Relaxed structures from a DFT study of the reaction SiH3CH3(g) → SiH2CH3* + H* (dissociative adsorption; SiH2CH3 goes to the Ge atom and H to the Si atom) at the two atoms of one dimer (bare Si and bare Ge) on clean Si(001)-2×1

They can include metastable forms and reference structures, such as a clean host or a free molecule. Learned potentials proposed many of the starting structures, and made any amorphous part.

A slab (CGeH38Si112), relaxed in r2SCAN+rVV10 with the first 64 atoms held:
152
Lattice="15.3748 0 0 0 15.3748 0 0 0 25" pbc="T T F"
H 1.922 0.789 6
H 5.766 0.789 6
H 9.609 0.789 6
H 13.453 0.789 6
H 1.922 3.055 6
H 5.766 3.055 6
H 9.609 3.055 6
H 13.453 3.055 6
H 1.922 4.633 6
H 5.766 4.633 6
H 9.609 4.633 6
H 13.453 4.633 6
H 1.922 6.899 6
H 5.766 6.899 6
H 9.609 6.899 6
H 13.453 6.899 6
H 1.922 8.476 6
H 5.766 8.476 6
H 9.609 8.476 6
H 13.453 8.476 6
H 1.922 10.742 6
H 5.766 10.742 6
H 9.609 10.742 6
H 13.453 10.742 6
H 1.922 12.32 6
H 5.766 12.32 6
H 9.609 12.32 6
H 13.453 12.32 6
H 1.922 14.586 6
H 5.766 14.586 6
H 9.609 14.586 6
H 13.453 14.586 6
Si 1.922 1.922 6.968
Si 5.766 1.922 6.968
Si 9.609 1.922 6.968
Si 13.453 1.922 6.968
Si 1.922 5.766 6.968
Si 5.766 5.766 6.968
Si 9.609 5.766 6.968
Si 13.453 5.766 6.968
Si 1.922 9.609 6.968
Si 5.766 9.609 6.968
Si 9.609 9.609 6.968
Si 13.453 9.609 6.968
Si 1.922 13.453 6.968
Si 5.766 13.453 6.968
Si 9.609 13.453 6.968
Si 13.453 13.453 6.968
Si 0 1.922 8.327
Si 3.844 1.922 8.327
Si 7.687 1.922 8.327
Si 11.531 1.922 8.327
Si 0 5.766 8.327
Si 3.844 5.766 8.327
Si 7.687 5.766 8.327
Si 11.531 5.766 8.327
Si 0 9.609 8.327
Si 3.844 9.609 8.327
Si 7.687 9.609 8.327
Si 11.531 9.609 8.327
Si 0 13.453 8.327
Si 3.844 13.453 8.327
Si 7.687 13.453 8.327
Si 11.531 13.453 8.327
Si 3.91 0 9.681
Si 7.674 0 9.684
Si 11.595 0 9.683
Si 15.358 0 9.686
Si 3.859 3.843 9.684
Si 7.63 3.845 9.685
Si 11.547 3.842 9.686
Si 15.309 3.843 9.682
Si 3.907 7.688 9.679
Si 7.672 7.688 9.683
Si 11.595 7.688 9.68
Si 15.355 7.687 9.685
Si 3.86 11.531 9.684
Si 7.63 11.53 9.685
Si 11.546 11.531 9.688
Si 15.309 11.532 9.682
Si 1.955 0.001 10.938
Si 9.641 0.001 10.943
Si 1.889 3.843 10.939
Si 1.952 7.688 10.936
Si 9.641 7.687 10.937
Si 1.889 11.531 10.94
Si 9.583 3.849 10.952
Si 9.582 11.523 10.954
Si 5.797 0.001 11.14
Si 13.481 0.001 11.143
Si 5.737 3.842 11.136
Si 13.424 3.842 11.142
Si 5.792 7.687 11.136
Si 13.479 7.687 11.142
Si 5.738 11.532 11.137
Si 13.424 11.533 11.142
Si 1.922 1.921 12.267
Si 9.609 1.922 12.275
Si 1.919 5.767 12.264
Si 9.613 5.774 12.27
Si 1.919 9.608 12.266
Si 9.61 9.597 12.276
Si 1.923 13.454 12.265
Si 9.611 13.454 12.271
Si 5.769 1.923 12.547
Si 5.766 5.764 12.539
Si 13.44 5.763 12.549
Si 5.765 9.609 12.542
Si 13.441 9.611 12.548
Si 5.768 13.453 12.545
Si 13.448 1.921 12.554
Si 13.45 13.456 12.553
Si 3.742 1.812 13.8
Si 11.422 1.814 13.814
Si 0.106 2.024 13.803
Si 7.79 2.037 13.81
Si 0.099 5.657 13.796
Si 7.801 5.673 13.771
Si 3.74 5.867 13.791
Si 11.421 5.879 13.813
Si 3.739 9.5 13.795
Si 11.422 9.497 13.813
Si 0.098 9.715 13.798
Si 7.797 9.7 13.781
Si 0.107 13.351 13.801
Si 7.791 13.35 13.802
Si 3.741 13.559 13.798
Si 11.424 13.57 13.811
Si 1.004 0 14.536
Si 8.667 0.005 14.543
Si 2.857 3.84 14.532
Si 10.534 3.851 14.515
Si 0.979 7.685 14.534
Si 2.859 11.529 14.532
Si 10.546 11.531 14.51
Si 8.557 7.685 14.711
Si 8.313 3.867 15.245
Si 3.209 7.68 15.247
Si 0.635 11.53 15.248
Si 8.327 11.522 15.23
Si 10.89 0.003 15.269
Si 0.633 3.844 15.251
Si 3.229 15.373 15.262
Ge 10.939 7.688 15.431
H 7.688 7.616 16.232
H 5.248 9.189 17.007
H 6.663 10.159 17.482
Si 7.121 7.75 17.674
C 6.073 9.272 17.718
H 6.385 6.479 17.844
H 8.333 7.8 18.517
H 5.646 9.39 18.717

A slab (CGeH38Si112), relaxed in r2SCAN+rVV10 with the first 64 atoms held:
152
Lattice="15.3748 0 0 0 15.3748 0 0 0 25" pbc="T T F"
H 1.922 0.789 6
H 5.766 0.789 6
H 9.609 0.789 6
H 13.453 0.789 6
H 1.922 3.055 6
H 5.766 3.055 6
H 9.609 3.055 6
H 13.453 3.055 6
H 1.922 4.633 6
H 5.766 4.633 6
H 9.609 4.633 6
H 13.453 4.633 6
H 1.922 6.899 6
H 5.766 6.899 6
H 9.609 6.899 6
H 13.453 6.899 6
H 1.922 8.476 6
H 5.766 8.476 6
H 9.609 8.476 6
H 13.453 8.476 6
H 1.922 10.742 6
H 5.766 10.742 6
H 9.609 10.742 6
H 13.453 10.742 6
H 1.922 12.32 6
H 5.766 12.32 6
H 9.609 12.32 6
H 13.453 12.32 6
H 1.922 14.586 6
H 5.766 14.586 6
H 9.609 14.586 6
H 13.453 14.586 6
Si 1.922 1.922 6.968
Si 5.766 1.922 6.968
Si 9.609 1.922 6.968
Si 13.453 1.922 6.968
Si 1.922 5.766 6.968
Si 5.766 5.766 6.968
Si 9.609 5.766 6.968
Si 13.453 5.766 6.968
Si 1.922 9.609 6.968
Si 5.766 9.609 6.968
Si 9.609 9.609 6.968
Si 13.453 9.609 6.968
Si 1.922 13.453 6.968
Si 5.766 13.453 6.968
Si 9.609 13.453 6.968
Si 13.453 13.453 6.968
Si 0 1.922 8.327
Si 3.844 1.922 8.327
Si 7.687 1.922 8.327
Si 11.531 1.922 8.327
Si 0 5.766 8.327
Si 3.844 5.766 8.327
Si 7.687 5.766 8.327
Si 11.531 5.766 8.327
Si 0 9.609 8.327
Si 3.844 9.609 8.327
Si 7.687 9.609 8.327
Si 11.531 9.609 8.327
Si 0 13.453 8.327
Si 3.844 13.453 8.327
Si 7.687 13.453 8.327
Si 11.531 13.453 8.327
Si 3.909 0 9.681
Si 7.674 0 9.685
Si 11.594 0 9.683
Si 15.356 0 9.686
Si 3.859 3.843 9.684
Si 7.629 3.845 9.685
Si 11.548 3.842 9.686
Si 15.309 3.843 9.682
Si 3.907 7.687 9.68
Si 7.671 7.687 9.683
Si 11.596 7.687 9.68
Si 15.355 7.687 9.686
Si 3.86 11.531 9.684
Si 7.629 11.53 9.684
Si 11.548 11.532 9.686
Si 15.309 11.532 9.682
Si 1.954 0 10.937
Si 9.641 -0.001 10.945
Si 1.889 3.844 10.941
Si 9.584 3.848 10.95
Si 1.952 7.687 10.937
Si 9.64 7.687 10.935
Si 1.889 11.531 10.94
Si 9.584 11.526 10.95
Si 5.796 0 11.139
Si 13.479 0 11.144
Si 5.737 3.843 11.137
Si 13.424 3.843 11.143
Si 5.792 7.687 11.136
Si 13.478 7.688 11.143
Si 5.738 11.532 11.137
Si 13.425 11.533 11.142
Si 1.921 1.921 12.266
Si 9.608 1.921 12.273
Si 1.92 5.767 12.266
Si 9.61 5.772 12.267
Si 1.92 9.607 12.266
Si 9.611 9.601 12.267
Si 1.922 13.454 12.265
Si 9.608 13.452 12.274
Si 5.766 1.922 12.545
Si 5.766 5.765 12.542
Si 5.766 9.61 12.541
Si 13.441 9.612 12.549
Si 5.767 13.452 12.546
Si 13.447 1.921 12.555
Si 13.44 5.764 12.551
Si 13.447 13.455 12.555
Si 3.741 1.815 13.798
Si 11.42 1.814 13.815
Si 0.105 2.023 13.802
Si 7.787 2.03 13.805
Si 0.1 5.661 13.799
Si 7.803 5.671 13.771
Si 3.74 5.874 13.797
Si 11.416 5.876 13.811
Si 3.741 9.503 13.797
Si 11.418 9.504 13.808
Si 0.1 9.714 13.799
Si 7.803 9.703 13.77
Si 7.788 13.341 13.807
Si 0.106 13.35 13.802
Si 3.74 13.561 13.798
Si 11.42 13.565 13.815
Si 1.003 -0.001 14.536
Si 8.663 -0.001 14.543
Si 2.858 3.844 14.531
Si 10.531 3.848 14.519
Si 0.986 7.687 14.537
Si 2.858 11.533 14.531
Si 10.531 11.531 14.519
Si 8.555 7.687 14.709
Si 0.635 3.844 15.248
Si 8.307 3.859 15.241
Si 0.635 11.53 15.249
Si 8.309 11.511 15.243
Si 3.229 0.001 15.261
Si 10.885 0.002 15.267
Si 3.216 7.689 15.257
Ge 10.94 7.692 15.42
H 7.602 7.719 16.153
Si 7.924 7.558 17.676
H 8.77 6.355 17.791
H 5.733 6.501 18.041
H 8.647 8.795 18.031
H 5.615 8.259 18.184
C 6.234 7.393 18.419
H 6.315 7.309 19.505

A slab (CGeH38Si112), relaxed in r2SCAN+rVV10 with the first 64 atoms held:
152
Lattice="15.3748 0 0 0 15.3748 0 0 0 25" pbc="T T F"
H 1.922 0.789 6
H 5.766 0.789 6
H 9.609 0.789 6
H 13.453 0.789 6
H 1.922 3.055 6
H 5.766 3.055 6
H 9.609 3.055 6
H 13.453 3.055 6
H 1.922 4.633 6
H 5.766 4.633 6
H 9.609 4.633 6
H 13.453 4.633 6
H 1.922 6.899 6
H 5.766 6.899 6
H 9.609 6.899 6
H 13.453 6.899 6
H 1.922 8.476 6
H 5.766 8.476 6
H 9.609 8.476 6
H 13.453 8.476 6
H 1.922 10.742 6
H 5.766 10.742 6
H 9.609 10.742 6
H 13.453 10.742 6
H 1.922 12.32 6
H 5.766 12.32 6
H 9.609 12.32 6
H 13.453 12.32 6
H 1.922 14.586 6
H 5.766 14.586 6
H 9.609 14.586 6
H 13.453 14.586 6
Si 1.922 1.922 6.968
Si 5.766 1.922 6.968
Si 9.609 1.922 6.968
Si 13.453 1.922 6.968
Si 1.922 5.766 6.968
Si 5.766 5.766 6.968
Si 9.609 5.766 6.968
Si 13.453 5.766 6.968
Si 1.922 9.609 6.968
Si 5.766 9.609 6.968
Si 9.609 9.609 6.968
Si 13.453 9.609 6.968
Si 1.922 13.453 6.968
Si 5.766 13.453 6.968
Si 9.609 13.453 6.968
Si 13.453 13.453 6.968
Si 0 1.922 8.327
Si 3.844 1.922 8.327
Si 7.687 1.922 8.327
Si 11.531 1.922 8.327
Si 0 5.766 8.327
Si 3.844 5.766 8.327
Si 7.687 5.766 8.327
Si 11.531 5.766 8.327
Si 0 9.609 8.327
Si 3.844 9.609 8.327
Si 7.687 9.609 8.327
Si 11.531 9.609 8.327
Si 0 13.453 8.327
Si 3.844 13.453 8.327
Si 7.687 13.453 8.327
Si 11.531 13.453 8.327
Si 3.91 0 9.683
Si 7.671 0 9.686
Si 11.594 -0.001 9.681
Si 15.359 0 9.685
Si 3.862 3.843 9.687
Si 7.628 3.845 9.688
Si 11.542 3.844 9.686
Si 15.31 3.842 9.679
Si 3.908 7.687 9.681
Si 7.67 7.687 9.685
Si 11.594 7.687 9.679
Si 15.356 7.687 9.684
Si 3.863 11.531 9.686
Si 7.629 11.53 9.687
Si 11.546 11.533 9.683
Si 15.312 11.532 9.679
Si 1.955 -0.001 10.941
Si 9.64 0.001 10.942
Si 1.89 3.842 10.938
Si 1.952 7.687 10.936
Si 9.64 7.688 10.937
Si 1.891 11.531 10.938
Si 9.579 3.855 10.957
Si 9.584 11.527 10.95
Si 5.795 0 11.145
Si 13.481 -0.001 11.138
Si 5.738 3.844 11.147
Si 13.423 3.84 11.131
Si 5.792 7.687 11.142
Si 13.479 7.688 11.137
Si 5.739 11.531 11.145
Si 13.425 11.535 11.132
Si 1.92 1.922 12.267
Si 9.61 1.922 12.271
Si 1.916 5.766 12.263
Si 9.607 5.78 12.28
Si 1.919 9.608 12.264
Si 9.616 9.602 12.267
Si 1.921 13.451 12.268
Si 9.61 13.454 12.273
Si 13.448 1.921 12.542
Si 13.44 5.759 12.533
Si 13.442 9.617 12.534
Si 13.448 13.452 12.546
Si 5.766 1.921 12.556
Si 5.765 5.768 12.555
Si 5.768 9.606 12.552
Si 5.767 13.454 12.557
Si 3.733 1.817 13.807
Si 11.428 1.809 13.805
Si 0.098 2.026 13.794
Si 7.796 2.023 13.81
Si 0.088 5.65 13.785
Si 7.802 5.679 13.797
Si 3.728 5.874 13.802
Si 11.431 5.875 13.804
Si 3.733 9.505 13.799
Si 11.431 9.503 13.8
Si 0.091 9.722 13.786
Si 7.814 9.694 13.775
Si 0.1 13.341 13.799
Si 7.795 13.343 13.813
Si 3.735 13.563 13.807
Si 11.426 13.562 13.808
Si 2.84 3.844 14.536
Si 10.553 3.847 14.511
Si 0.95 7.685 14.514
Si 2.846 11.534 14.534
Si 10.545 11.527 14.515
Si 0.977 15.372 14.534
Si 8.69 15.37 14.546
Si 8.584 7.691 14.728
Si 8.335 3.852 15.238
Si 3.167 7.692 15.244
Si 8.324 11.507 15.238
Si 3.198 0.002 15.261
Si 10.915 0 15.268
Si 0.612 3.843 15.251
Si 0.62 11.526 15.257
Ge 10.977 7.69 15.417
H 5.899 8.838 16.28
H 8.04 7.695 16.385
H 5.737 5.752 16.48
Si 6.685 7.927 17.136
C 5.95 6.257 17.425
H 6.623 5.627 18.007
H 5.007 6.368 17.966
H 7.165 8.606 18.36
